Relaxed surfaces of Co3Ni5 (P2/m)

Miller indices refer to the conventional cell with roughly a = 5.0 Å, b = 3.5 Å, c = 5.5 Å, beta = 116.0°. A slab's termination, or an adsorbate's site, needn't be the most stable one. Unless it was free, the lattice is the bulk crystal's, which may come from another functional.

A (20-3) slab (18 Co and 30 Ni atoms, net moment 56.5 μB), relaxed in r2SCAN:
48
Lattice="3.523 0 0 0 14.1353 0 0 0 22.5573" pbc="T T F"
Co 0 0.009 7.03
Co 1.762 5.299 7.011
Co 1.762 8.837 7.023
Ni 1.762 1.769 7.069
Ni 0 3.536 7.079
Ni 0 7.07 7.059
Ni 0 10.596 7.066
Ni 1.762 12.378 7.076
Co 1.762 0.02 8.701
Ni 0 1.764 8.717
Ni 1.762 3.54 8.724
Co 0 5.304 8.709
Ni 1.762 7.057 8.692
Ni 0 8.841 8.705
Co 1.762 10.595 8.701
Ni 0 12.367 8.702
Ni 0 0.005 10.427
Co 1.762 1.763 10.436
Ni 0 3.544 10.435
Co 1.762 5.324 10.423
Ni 0 7.066 10.431
Ni 1.762 8.838 10.442
Co 0 10.61 10.432
Ni 1.762 12.365 10.416
Ni 1.762 0.012 12.141
Co 0 1.768 12.125
Ni 1.762 3.539 12.116
Ni 0 5.312 12.126
Co 1.762 7.053 12.134
Ni 0 8.833 12.122
Co 1.762 10.614 12.122
Ni 0 12.372 12.13
Co 0 7.073 13.849
Ni 1.762 8.838 13.833
Ni 0 10.614 13.84
Ni 0 0.01 13.856
Co 1.762 1.782 13.857
Ni 0 3.537 13.853
Ni 1.762 5.32 13.865
Co 1.762 12.357 13.856
Ni 1.762 -0.001 15.482
Ni 0 1.781 15.491
Co 1.762 3.541 15.535
Ni 0 5.307 15.499
Co 1.762 7.078 15.546
Ni 0 8.841 15.478
Ni 1.762 10.609 15.489
Co 0 12.368 15.527

A (010) slab (9 Co and 15 Ni atoms, net moment 28.2 μB), relaxed in r2SCAN with the first 8 atoms held:
24
Lattice="4.9025 0 0 -2.2644 4.9041 0 0 0 22.8275" pbc="T T F"
Co 0 0 10.533
Ni 2.451 0 10.533
Ni 0.088 2.45 10.533
Ni 2.55 2.454 10.533
Ni 1.285 1.216 12.295
Co 3.738 1.235 12.295
Co -1.1 3.669 12.295
Ni 1.353 3.688 12.295
Co 0 0 7.047
Ni 2.451 0 7.07
Ni 0.094 2.452 7.066
Ni 2.544 2.452 7.066
Co 3.715 1.243 8.747
Co -1.077 3.661 8.747
Ni 1.27 1.21 8.765
Ni 1.368 3.694 8.765
Co 0 0 14.06
Ni 2.451 0 14.065
Ni 0.083 2.447 14.079
Ni 2.555 2.458 14.079
Ni 1.279 1.228 15.765
Co 3.731 1.198 15.796
Co -1.093 3.706 15.796
Ni 1.359 3.676 15.765

A (201) slab (18 Co and 30 Ni atoms, net moment 56.4 μB), relaxed in r2SCAN:
48
Lattice="3.523 0 0 0 13.607 0 0 0 22.8879" pbc="T T F"
Co 0 10.203 7.04
Co 1.762 11.911 7.034
Ni 1.762 1.694 7.099
Ni 0 3.386 7.095
Ni 1.762 5.095 7.083
Ni 0 6.826 7.08
Co 1.762 8.527 7.066
Ni 0 13.599 7.083
Ni 0 1.68 8.8
Co 1.762 3.376 8.765
Co 0 5.092 8.764
Co 1.762 6.794 8.755
Ni 0 8.519 8.777
Ni 1.762 10.24 8.781
Ni 0 11.922 8.78
Ni 1.762 13.596 8.805
Ni 0 6.796 10.545
Co 0 0.002 10.59
Co 1.762 1.699 10.572
Ni 0 3.4 10.554
Ni 1.762 5.111 10.55
Ni 1.762 8.492 10.552
Ni 0 10.211 10.566
Co 1.762 11.907 10.573
Ni 1.762 0.01 12.336
Ni 0 1.707 12.343
Ni 1.762 3.392 12.338
Ni 0 5.102 12.334
Co 1.762 6.803 12.316
Co 0 8.5 12.298
Co 1.762 10.202 12.315
Ni 0 11.898 12.322
Co 1.762 1.708 14.133
Co 0 3.411 14.124
Co 1.762 5.127 14.123
Ni 0 6.822 14.088
Ni 1.762 8.514 14.083
Ni 0 10.187 14.108
Ni 1.762 11.87 14.107
Ni 0 13.591 14.111
Ni 0 1.677 15.807
Ni 1.762 3.408 15.805
Ni 0 5.117 15.793
Ni 1.762 6.809 15.789
Ni 0 8.51 15.805
Co 0 11.906 15.848
Co 1.762 13.583 15.821
Co 1.762 10.198 15.854

A (221) slab (27 Co and 45 Ni atoms, net moment 85.9 μB), relaxed in r2SCAN:
72
Lattice="6.0371 0 0 -1.6218 11.2469 0 0 0 24.0234" pbc="T T F"
Co 4.03 0.697 7.133
Ni 0.082 2.096 7.101
Co 2.134 3.516 7.15
Ni 4.184 4.933 7.106
Ni 0.209 6.354 7.1
Co 2.269 7.721 7.144
Ni 4.361 9.118 7.1
Ni 0.352 10.551 7.096
Co 2.051 1.397 8.227
Ni 4.134 2.815 8.216
Ni 0.132 4.214 8.229
Co 2.188 5.633 8.2
Co 0.305 8.442 8.223
Ni 2.352 9.835 8.23
Ni 4.405 11.234 8.244
Ni 4.271 7.027 8.254
Ni 4.048 0.705 9.527
Co 0.077 2.115 9.515
Ni 2.124 3.518 9.52
Ni 4.181 4.937 9.534
Co 0.224 6.314 9.524
Ni 2.292 7.718 9.529
Ni 4.338 9.14 9.533
Co 0.362 10.533 9.516
Co 6.032 0.004 10.773
Ni 2.062 1.39 10.761
Ni 4.129 2.812 10.76
Co 0.134 4.218 10.758
Ni 2.203 5.628 10.766
Co 4.288 7.033 10.779
Ni 0.29 8.433 10.756
Ni 2.345 9.858 10.766
Co 4.059 0.712 12.022
Ni 0.068 2.111 12.011
Ni 2.127 3.527 11.998
Co 4.198 4.923 12.012
Ni 0.232 6.32 12.025
Ni 2.291 7.736 12.012
Co 4.338 9.135 12.001
Ni 0.369 10.547 12.012
Co 4.108 2.814 13.245
Ni 2.069 1.414 13.267
Ni 0.156 4.219 13.257
Co 2.226 5.629 13.265
Ni 4.267 7.035 13.263
Ni 0.297 8.457 13.263
Co 2.364 9.843 13.251
Ni -1.607 11.236 13.257
Ni 4.059 0.707 14.49
Ni 0.067 2.129 14.494
Co 2.136 3.533 14.499
Ni 4.216 4.91 14.489
Ni 0.235 6.329 14.504
Co 2.282 7.732 14.508
Ni 4.348 9.142 14.497
Co 0.375 10.561 14.508
Ni 0.008 0.012 15.794
Co 2.054 1.405 15.801
Ni 4.126 2.82 15.769
Co 0.171 4.214 15.824
Ni 2.227 5.633 15.794
Ni 4.262 7.031 15.808
Co 0.308 8.45 15.796
Ni 2.369 9.859 15.78
Ni 4.035 0.729 16.923
Co 0.09 2.126 16.879
Ni 2.151 3.492 16.924
Ni 4.212 4.914 16.918
Co 0.225 6.331 16.873
Ni 2.278 7.751 16.922
Co 4.366 9.15 16.89
Ni 0.386 10.543 16.927

A (011) slab (12 Co and 20 Ni atoms, net moment 37.5 μB), relaxed in r2SCAN with the first 12 atoms held:
32
Lattice="4.9025 0 0 -2.2644 6.0384 0 0 0 24.7548" pbc="T T F"
Ni 1.353 1.968 10.593
Co 3.802 1.952 10.581
Ni -2.176 5.973 11.301
Ni 0.286 5.976 11.303
Ni -0.979 3.943 12.011
Co 1.474 3.958 12.022
Ni 0.187 1.927 12.732
Co 2.638 1.927 12.732
Co 1.538 5.935 13.443
Ni -0.912 5.951 13.454
Ni 0.286 3.92 14.164
Ni 2.726 3.918 14.162
Ni 0.168 5.935 7.126
Co 2.64 5.955 7.169
Co -1.076 3.982 7.805
Ni 1.384 3.987 7.77
Ni 0.113 1.972 8.416
Ni 2.566 1.987 8.406
Ni -0.98 6.001 9.172
Co 1.459 6.024 9.163
Ni 0.191 3.974 9.882
Co 2.633 3.976 9.885
Co 1.476 1.909 14.887
Ni 3.917 1.891 14.854
Ni -2.072 5.908 15.577
Co 0.393 5.901 15.571
Ni -0.921 3.871 16.327
Co 1.538 3.875 16.374
Ni 0.275 1.859 16.988
Ni 2.724 1.856 16.993
Co -0.786 5.884 17.592
Ni 1.676 5.91 17.63

A (31-1) slab (24 Co and 40 Ni atoms, net moment 75.1 μB), relaxed in r2SCAN with the first 24 atoms held:
64
Lattice="6.449 0 0 1.0462 8.9197 0 0 0 25.6263" pbc="T T F"
Co 1.925 2.557 10.691
Co 6.063 1.771 10.861
Ni 3.757 0.969 11.054
Ni 1.435 0.175 11.254
Ni 6.634 8.296 11.427
Ni 4.338 7.497 11.601
Ni 2.017 6.703 11.8
Co 6.159 5.9 11.994
Co 3.849 5.114 12.164
Co 1.539 4.329 12.334
Ni 5.682 3.526 12.527
Ni 3.36 2.732 12.726
Ni 1.064 1.933 12.9
Ni 5.217 1.135 13.073
Ni 2.895 0.34 13.273
Co 1.635 8.458 13.466
Co 5.774 7.672 13.636
Co 3.464 6.886 13.806
Ni 1.157 6.083 13.999
Ni 5.285 5.289 14.199
Ni 2.988 4.49 14.372
Ni 0.692 3.692 14.546
Ni 4.82 2.897 14.745
Co 2.513 2.095 14.939
Ni 0.902 0.537 7.136
Ni 6.117 8.65 7.269
Ni 3.772 7.924 7.447
Co 1.469 7.128 7.634
Co 5.596 6.36 7.806
Co 3.276 5.569 7.981
Ni 0.959 4.75 8.158
Ni 5.099 3.965 8.335
Ni 2.8 3.171 8.491
Ni 0.492 2.395 8.655
Ni 4.626 1.605 8.832
Co 2.338 0.808 9.007
Co 6.449 0.009 9.23
Co 5.2 8.142 9.377
Ni 2.889 7.335 9.6
Ni 7.013 6.528 9.791
Ni 4.715 5.734 9.956
Ni 2.415 4.933 10.137
Ni 6.541 4.136 10.335
Co 4.231 3.334 10.493
Co 0.207 1.315 15.119
Co 4.347 0.534 15.302
Ni 3.083 8.648 15.461
Ni 7.214 7.856 15.657
Ni 4.907 7.057 15.834
Ni 2.611 6.25 16.011
Ni 6.736 5.454 16.198
Co 4.429 4.642 16.41
Co 2.092 3.848 16.619
Co 6.256 3.066 16.803
Ni 3.958 2.263 16.953
Ni 1.645 1.488 17.126
Ni 5.782 0.696 17.296
Ni 4.527 8.828 17.458
Ni 2.219 8.038 17.645
Co 6.351 7.236 17.803
Co 4.032 6.429 17.983
Co 1.713 5.627 18.151
Ni 5.854 4.915 18.333
Ni 3.536 4.122 18.493

A (22-1) slab (24 Co and 40 Ni atoms, net moment 74.6 μB), relaxed in r2SCAN with the first 24 atoms held:
64
Lattice="6.0371 0 0 0.3035 9.8106 0 0 0 24.7572" pbc="T T F"
Co 0.082 1.188 10.58
Co 0.135 3.622 10.597
Ni 0.233 6.074 10.58
Ni 0.288 8.547 10.596
Ni 2.128 2.387 11.306
Ni 2.208 4.842 11.303
Ni 2.288 7.296 11.3
Co 2.359 9.747 11.303
Ni 4.128 1.137 12.011
Ni 4.182 3.61 12.026
Co 4.281 6.061 12.01
Co 4.333 8.496 12.027
Ni 0.145 2.359 12.73
Co 0.217 4.81 12.733
Ni 0.289 7.261 12.736
Ni 0.369 9.715 12.733
Co 2.138 1.124 13.44
Ni 2.289 6.01 13.441
Co 2.191 3.559 13.457
Ni 2.344 8.483 13.456
Ni 4.183 2.324 14.167
Ni 4.264 4.778 14.164
Ni 4.344 7.232 14.161
Co 4.415 9.683 14.164
Ni 2.052 0.057 7.124
Ni 2.107 2.505 7.131
Co 2.204 4.947 7.104
Ni 2.309 7.411 7.123
Co 4.043 1.245 7.793
Co 4.123 3.711 7.807
Ni 4.244 6.139 7.756
Ni 4.293 8.599 7.756
Co 0.009 0.011 8.423
Ni 6.106 2.44 8.42
Ni 0.169 4.893 8.423
Ni 6.26 7.355 8.442
Co 2.229 6.132 9.139
Ni 2.065 1.204 9.178
Ni 2.117 3.67 9.188
Co 2.276 8.56 9.158
Ni 4.139 2.425 9.881
Co 4.211 4.875 9.876
Ni 4.275 7.326 9.89
Ni 4.365 9.778 9.877
Ni 0.131 1.068 14.865
Ni 0.191 3.536 14.871
Co 0.293 5.987 14.878
Co 0.344 8.427 14.889
Ni 2.203 2.285 15.563
Co 2.272 4.735 15.575
Ni 2.345 7.197 15.588
Ni 2.437 9.652 15.564
Ni 4.347 5.957 16.321
Ni 4.412 8.432 16.341
Co 4.189 1.045 16.354
Co 4.251 3.489 16.364
Co 0.461 9.593 16.946
Ni 0.221 2.262 16.998
Ni 0.263 4.718 16.993
Ni 0.351 7.144 16.993
Ni 2.163 1.006 17.629
Ni 2.213 3.452 17.624
Co 2.32 5.898 17.614
Co 2.424 8.38 17.648

A (112) slab (21 Co and 35 Ni atoms, net moment 65.2 μB), relaxed in r2SCAN with the first 21 atoms held:
56
Lattice="6.0371 0 0 2.273 8.5824 0 0 0 25.2549" pbc="T T F"
Ni 2.126 2.634 10.488
Ni 2.071 0.181 10.691
Co 4.281 6.324 10.905
Co 4.198 3.887 11.097
Co 4.116 1.45 11.289
Ni 6.326 7.593 11.503
Ni 6.27 5.14 11.706
Ni 6.189 2.713 11.914
Ni 6.108 0.286 12.123
Ni 2.288 6.415 12.326
Co 2.225 3.976 12.539
Co 2.142 1.539 12.732
Co 4.333 7.684 12.924
Ni 4.27 5.245 13.137
Ni 4.214 2.792 13.341
Ni 4.133 0.365 13.549
Ni 6.325 6.52 13.758
Ni 6.269 4.068 13.961
Co 6.206 1.628 14.174
Co 2.359 7.773 14.366
Co 2.277 5.336 14.559
Ni 4.103 1.157 7.14
Ni 6.327 7.321 7.313
Ni 6.262 4.901 7.506
Co 6.089 2.432 7.718
Co 2.273 8.558 7.92
Co 2.207 6.146 8.096
Ni 2.141 3.687 8.242
Ni 2.067 1.256 8.414
Ni 4.271 7.394 8.631
Ni 4.195 4.981 8.838
Ni 4.111 2.564 9.043
Co 4.047 0.107 9.259
Co 6.246 6.236 9.471
Co 6.172 3.806 9.648
Ni 6.111 1.363 9.88
Ni 2.294 7.486 10.083
Ni 2.219 5.049 10.268
Ni 2.217 2.909 14.768
Ni 2.153 0.456 14.966
Ni 4.339 6.609 15.181
Ni 4.274 4.17 15.385
Ni 4.214 1.717 15.585
Co 6.43 7.847 15.805
Co 6.359 5.425 15.99
Co 6.28 2.949 16.225
Ni 0.159 0.551 16.435
Ni 2.369 6.695 16.628
Ni 2.307 4.271 16.828
Ni 2.213 1.84 17.016
Ni 4.404 7.973 17.193
Co 4.354 5.529 17.36
Co 4.326 3.088 17.53
Co 4.148 0.624 17.709
Ni 6.323 6.762 17.949
Ni 6.304 4.349 18.113

A (31-1) slab (24 Co and 40 Ni atoms, net moment 75.1 μB), relaxed in r2SCAN with the first 24 atoms held:
64
Lattice="6.449 0 0 1.0462 8.9197 0 0 0 25.6003" pbc="T T F"
Ni 5.682 3.526 10.681
Ni 3.36 2.732 10.881
Ni 1.064 1.933 11.054
Ni 5.217 1.135 11.228
Ni 2.895 0.34 11.427
Co 1.635 8.458 11.621
Co 5.774 7.672 11.791
Co 3.464 6.886 11.961
Ni 1.157 6.083 12.154
Ni 5.285 5.289 12.353
Ni 2.988 4.49 12.527
Ni 0.692 3.692 12.7
Ni 4.82 2.897 12.9
Co 2.513 2.095 13.093
Co 0.203 1.309 13.263
Co 4.342 0.523 13.433
Ni 3.082 8.641 13.626
Ni 7.209 7.846 13.826
Ni 4.913 7.048 13.999
Ni 2.617 6.249 14.173
Ni 6.744 5.455 14.372
Co 4.438 4.652 14.566
Co 2.128 3.866 14.736
Co 6.267 3.08 14.905
Ni 4.596 1.538 7.126
Co 2.355 0.694 7.319
Co 0.007 0.02 7.457
Co 5.209 8.091 7.629
Ni 2.876 7.3 7.792
Ni 7.03 6.506 7.966
Ni 4.721 5.72 8.135
Ni 2.417 4.934 8.312
Ni 6.544 4.146 8.477
Co 4.236 3.354 8.652
Co 1.945 2.552 8.8
Co 6.111 1.793 8.979
Ni 3.779 0.978 9.225
Ni 1.433 0.169 9.431
Ni 6.645 8.288 9.595
Ni 4.336 7.486 9.782
Ni 2.017 6.691 9.969
Co 6.156 5.887 10.119
Co 3.845 5.113 10.318
Co 1.538 4.323 10.477
Ni 3.958 2.288 15.096
Ni 1.637 1.491 15.291
Ni 5.784 0.691 15.476
Ni 4.539 8.814 15.643
Ni 2.216 8.017 15.829
Co 6.357 7.214 16.042
Co 4.055 6.425 16.2
Co 1.751 5.635 16.375
Ni 5.855 4.802 16.587
Ni 3.55 4.023 16.781
Ni 1.243 3.233 16.954
Ni 5.397 2.45 17.101
Ni 3.092 1.664 17.274
Co 0.778 0.858 17.447
Co 4.913 0.046 17.623
Co 3.646 8.207 17.797
Ni 1.338 7.41 18.017
Ni 5.469 6.632 18.173
Ni 3.158 5.899 18.319
Ni 0.887 5.088 18.454

A (31-2) slab (24 Co and 40 Ni atoms, net moment 75.1 μB), relaxed in r2SCAN with the first 24 atoms held:
64
Lattice="6.5895 0 0 -1.0239 8.8191 0 0 0 25.4845" pbc="T T F"
Ni 5.687 2.081 10.654
Co 1.474 1.305 10.847
Ni 3.822 0.525 11.014
Ni 5.167 8.575 11.187
Co 0.939 7.788 11.383
Ni 3.3 7.001 11.578
Ni 5.669 6.232 11.751
Co 1.428 5.452 11.918
Ni 3.804 4.677 12.111
Co -0.41 3.901 12.305
Ni 1.938 3.121 12.471
Ni 4.308 2.352 12.644
Co 0.079 1.565 12.84
Ni 2.44 0.778 13.036
Ni 4.81 0.009 13.209
Co -0.456 8.048 13.375
Ni 1.92 7.273 13.569
Co 4.296 6.497 13.762
Ni 0.055 5.717 13.929
Ni 2.424 4.948 14.102
Co 4.785 4.161 14.298
Ni 0.557 3.374 14.493
Ni 2.926 2.605 14.666
Co 5.274 1.825 14.833
Co -1.009 8.765 7.143
Ni 1.334 8.001 7.288
Ni 3.704 7.273 7.443
Co -0.522 6.5 7.63
Ni 1.847 5.729 7.762
Co 4.205 4.966 7.967
Ni -0.001 4.155 8.137
Ni 2.346 3.405 8.292
Co 4.701 2.626 8.501
Ni 0.492 1.847 8.63
Ni 2.857 1.068 8.811
Co 5.183 0.306 8.966
Ni -0.032 8.348 9.214
Co 2.333 7.54 9.375
Ni 4.683 6.762 9.576
Ni 0.47 5.973 9.756
Co 2.826 5.19 9.915
Ni 5.188 4.406 10.114
Ni 0.968 3.633 10.304
Co 3.312 2.856 10.43
Ni 1.059 1.059 15.036
Co 3.431 0.277 15.247
Ni 4.756 8.31 15.38
Ni 0.528 7.543 15.561
Co 2.895 6.762 15.752
Ni 5.255 5.961 15.927
Ni 1.04 5.176 16.097
Co 3.392 4.403 16.303
Ni 5.793 3.591 16.513
Co 1.546 2.84 16.731
Ni 3.892 2.068 16.856
Ni 6.238 1.281 17.016
Co 2.042 0.498 17.171
Ni 3.368 8.539 17.386
Ni -0.875 7.78 17.541
Co 1.5 6.983 17.697
Ni 3.864 6.215 17.916
Co -0.335 5.406 18.029
Ni 2.01 4.702 18.212
Ni 4.358 3.939 18.368
